Relaxed surfaces of HfTePo4 (Cmcm)

Miller indices refer to the conventional cell with roughly a = 4.1 Å, b = 14.8 Å, c = 14.3 Å. A slab's termination, or an adsorbate's site, needn't be the most stable one. Unless it was free, the lattice is the bulk crystal's, which may come from another functional.

A (010) slab (4 Hf, 16 Po and 4 Te atoms), relaxed in RPBE:
24
Lattice="4.089 0 0 0 14.3816 0 0 0 27.8923" pbc="T T F"
Po 0 2.111 6.277
Po 0 5.08 6.277
Te 2.044 10.786 7.848
Hf 2.044 3.595 8.019
Po 0 8.162 8.403
Po 0 13.41 8.403
Po 2.044 0.972 9.686
Po 2.044 6.219 9.686
Hf 0 10.786 10.069
Te 0 3.595 10.241
Po 2.044 9.302 11.81
Po 2.044 12.271 11.81
Po 2.044 2.111 16.083
Po 2.044 5.08 16.083
Te 0 10.786 17.651
Hf 0 3.595 17.823
Po 2.044 8.163 18.206
Po 2.044 13.409 18.206
Po 0 0.972 19.489
Po 0 6.219 19.489
Hf 2.044 10.786 19.873
Te 2.044 3.595 20.045
Po 0 9.302 21.615
Po 0 12.27 21.615

A (010) slab with OH added as an adsorbate (1 H, 8 Hf, 1 O, 32 Po and 8 Te atoms), relaxed in RPBE with the first 24 atoms held:
50
Lattice="8.178 0 0 0 14.3816 0 0 0 27.8923" pbc="T T F"
Po 0 2.111 5.027
Po 4.089 2.111 5.027
Po 0 5.08 5.027
Po 4.089 5.08 5.027
Te 2.044 10.786 6.598
Te 6.133 10.786 6.598
Hf 2.044 3.595 6.769
Hf 6.133 3.595 6.769
Po 0 8.162 7.153
Po 4.089 8.162 7.153
Po 0 13.41 7.153
Po 4.089 13.41 7.153
Po 2.044 0.972 8.436
Po 6.133 0.972 8.436
Po 2.044 6.219 8.436
Po 6.133 6.219 8.436
Hf 0 10.786 8.819
Hf 4.089 10.786 8.819
Te 0 3.595 8.991
Te 4.089 3.595 8.991
Po 2.044 9.302 10.56
Po 6.133 9.302 10.56
Po 2.044 12.271 10.56
Po 6.133 12.271 10.56
Po 6.392 1.627 14.837
Po 2.302 1.621 14.85
Po 2.303 4.626 14.925
Po 6.391 4.613 14.907
Te 0.271 10.237 16.517
Te 4.334 10.238 16.517
Hf 0.261 3.079 16.592
Hf 4.343 3.078 16.592
Po 6.392 7.544 17.043
Po 2.302 12.919 17.014
Po 6.392 12.894 16.963
Po 2.303 7.616 17.062
Po 0.244 0.452 18.261
Po 4.362 0.452 18.261
Po 0.27 5.673 18.361
Po 4.336 5.673 18.361
Hf 6.391 10.25 18.677
Hf 2.302 10.295 18.736
Te 2.302 3.036 18.835
Te 6.391 3.051 18.824
O 6.387 11.568 20.23
Po 0.298 8.787 20.412
Po 4.306 8.786 20.411
Po 0.862 11.962 20.892
Po 3.731 11.968 20.894
H 6.38 11.089 21.078

A (010) slab (8 Hf, 32 Po and 8 Te atoms), relaxed in RPBE with the first 24 atoms held:
48
Lattice="8.178 0 0 0 14.3816 0 0 0 27.8923" pbc="T T F"
Po 0 2.111 5.027
Po 4.089 2.111 5.027
Po 0 5.08 5.027
Po 4.089 5.08 5.027
Te 2.044 10.786 6.598
Te 6.133 10.786 6.598
Hf 2.044 3.595 6.769
Hf 6.133 3.595 6.769
Po 0 8.162 7.153
Po 4.089 8.162 7.153
Po 0 13.41 7.153
Po 4.089 13.41 7.153
Po 2.044 0.972 8.436
Po 6.133 0.972 8.436
Po 2.044 6.219 8.436
Po 6.133 6.219 8.436
Hf 0 10.786 8.819
Hf 4.089 10.786 8.819
Te 0 3.595 8.991
Te 4.089 3.595 8.991
Po 2.044 9.302 10.56
Po 6.133 9.302 10.56
Po 2.044 12.271 10.56
Po 6.133 12.271 10.56
Po 2.167 1.553 14.946
Po 6.256 1.552 14.946
Po 2.167 4.52 14.961
Po 6.256 4.521 14.96
Te 0.125 10.192 16.501
Te 4.215 10.191 16.502
Hf 0.122 3.028 16.696
Hf 4.211 3.028 16.696
Po 2.169 12.831 17.041
Po 6.258 12.827 17.041
Po 2.168 7.577 17.087
Po 6.258 7.572 17.084
Po 0.119 0.389 18.327
Po 4.215 0.389 18.327
Po 0.126 5.643 18.385
Po 4.208 5.643 18.385
Hf 2.17 10.221 18.726
Hf 6.259 10.214 18.723
Te 2.167 3.005 18.918
Te 6.256 3.01 18.92
Po 0.123 8.749 20.48
Po 4.213 8.749 20.481
Po 0.124 11.715 20.457
Po 4.219 11.716 20.457

A (010) slab with O2H added as an adsorbate (1 H, 8 Hf, 2 O, 32 Po and 8 Te atoms), relaxed in RPBE with the first 24 atoms held:
51
Lattice="8.178 0 0 0 14.3816 0 0 0 27.8923" pbc="T T F"
Po 0 2.111 5.027
Po 4.089 2.111 5.027
Po 0 5.08 5.027
Po 4.089 5.08 5.027
Te 2.044 10.786 6.598
Te 6.133 10.786 6.598
Hf 2.044 3.595 6.769
Hf 6.133 3.595 6.769
Po 0 8.162 7.153
Po 4.089 8.162 7.153
Po 0 13.41 7.153
Po 4.089 13.41 7.153
Po 2.044 0.972 8.436
Po 6.133 0.972 8.436
Po 2.044 6.219 8.436
Po 6.133 6.219 8.436
Hf 0 10.786 8.819
Hf 4.089 10.786 8.819
Te 0 3.595 8.991
Te 4.089 3.595 8.991
Po 2.044 9.302 10.56
Po 6.133 9.302 10.56
Po 2.044 12.271 10.56
Po 6.133 12.271 10.56
Po 1.528 2.202 14.698
Po 5.577 2.175 14.752
Po 5.573 5.148 14.894
Po 1.521 5.163 14.92
Te 3.614 10.565 16.303
Te 7.746 10.662 16.302
Hf 7.645 3.558 16.534
Hf 3.542 3.579 16.613
Po 1.513 13.255 16.704
Po 5.607 13.268 16.688
Po 5.687 8.006 16.936
Po 1.613 8.007 17.098
Po 3.579 0.824 18.007
Po 7.664 0.82 17.996
Po 7.653 6.1 18.351
Hf 1.576 10.74 18.539
Hf 5.655 10.72 18.495
Po 3.615 6.159 18.561
Te 1.471 3.253 18.742
Te 5.629 3.433 18.771
Po 3.624 12.315 20.176
Po 7.683 12.281 20.21
Po 7.701 9.316 20.324
O 2.231 5.536 20.369
Po 3.625 9.344 20.379
O 2.449 6.436 21.513
H 3.046 5.894 22.063

A (010) slab with O2H added as an adsorbate (1 H, 8 Hf, 2 O, 32 Po and 8 Te atoms), relaxed in RPBE with the first 24 atoms held:
51
Lattice="8.178 0 0 0 14.3816 0 0 0 27.8923" pbc="T T F"
Po 0 2.111 5.027
Po 4.089 2.111 5.027
Po 0 5.08 5.027
Po 4.089 5.08 5.027
Te 2.044 10.786 6.598
Te 6.133 10.786 6.598
Hf 2.044 3.595 6.769
Hf 6.133 3.595 6.769
Po 0 8.162 7.153
Po 4.089 8.162 7.153
Po 0 13.41 7.153
Po 4.089 13.41 7.153
Po 2.044 0.972 8.436
Po 6.133 0.972 8.436
Po 2.044 6.219 8.436
Po 6.133 6.219 8.436
Hf 0 10.786 8.819
Hf 4.089 10.786 8.819
Te 0 3.595 8.991
Te 4.089 3.595 8.991
Po 2.044 9.302 10.56
Po 6.133 9.302 10.56
Po 2.044 12.271 10.56
Po 6.133 12.271 10.56
Po 2.158 1.737 14.729
Po 6.243 1.733 14.741
Po 2.161 4.72 14.716
Po 6.244 4.747 14.738
Hf 0.107 3.239 16.433
Hf 4.207 3.237 16.447
Te 0.139 10.467 16.423
Te 4.175 10.469 16.434
Po 6.252 7.803 16.83
Po 2.168 7.771 16.862
Po 6.234 13.12 16.885
Po 2.152 13.039 17.033
Po 0.109 5.859 18.124
Po 4.217 5.873 18.145
Po 0.097 0.654 18.187
Po 4.209 0.65 18.201
Hf 6.256 10.455 18.567
Te 2.155 3.273 18.671
Te 6.248 3.28 18.682
Hf 2.135 10.359 18.713
Po 0.031 8.852 20.265
Po 4.297 8.925 20.294
O 2.094 11.656 20.317
Po 7.617 12.235 20.62
Po 4.767 12.125 20.656
H 1.658 10.381 21.722
O 2.104 11.267 21.761

A (010) slab (8 Hf, 32 Po and 8 Te atoms), relaxed in RPBE with the first 24 atoms held:
48
Lattice="8.178 0 0 0 14.3816 0 0 0 27.8923" pbc="T T F"
Po 0 2.111 5.027
Po 4.089 2.111 5.027
Po 0 5.08 5.027
Po 4.089 5.08 5.027
Te 2.044 10.786 6.598
Te 6.133 10.786 6.598
Hf 2.044 3.595 6.769
Hf 6.133 3.595 6.769
Po 0 8.162 7.153
Po 4.089 8.162 7.153
Po 0 13.41 7.153
Po 4.089 13.41 7.153
Po 2.044 0.972 8.436
Po 6.133 0.972 8.436
Po 2.044 6.219 8.436
Po 6.133 6.219 8.436
Hf 0 10.786 8.819
Hf 4.089 10.786 8.819
Te 0 3.595 8.991
Te 4.089 3.595 8.991
Po 2.044 9.302 10.56
Po 6.133 9.302 10.56
Po 2.044 12.271 10.56
Po 6.133 12.271 10.56
Po 1.547 2.146 14.727
Po 5.634 2.126 14.742
Po 5.632 5.092 14.842
Po 1.545 5.113 14.858
Te 3.582 10.612 16.337
Te 7.674 10.613 16.335
Hf 3.592 3.555 16.534
Hf 7.681 3.553 16.53
Po 1.55 13.297 16.78
Po 5.642 13.295 16.782
Po 1.534 8.039 17.024
Po 5.627 8.039 17.011
Po 3.598 0.851 18.061
Po 7.688 0.856 18.067
Po 3.583 6.111 18.321
Po 7.665 6.105 18.321
Hf 1.542 10.733 18.557
Hf 5.631 10.731 18.555
Te 1.546 3.435 18.751
Te 5.636 3.437 18.751
Po 3.586 12.273 20.245
Po 3.588 9.307 20.345
Po 7.679 9.3 20.341
Po 7.671 12.267 20.252
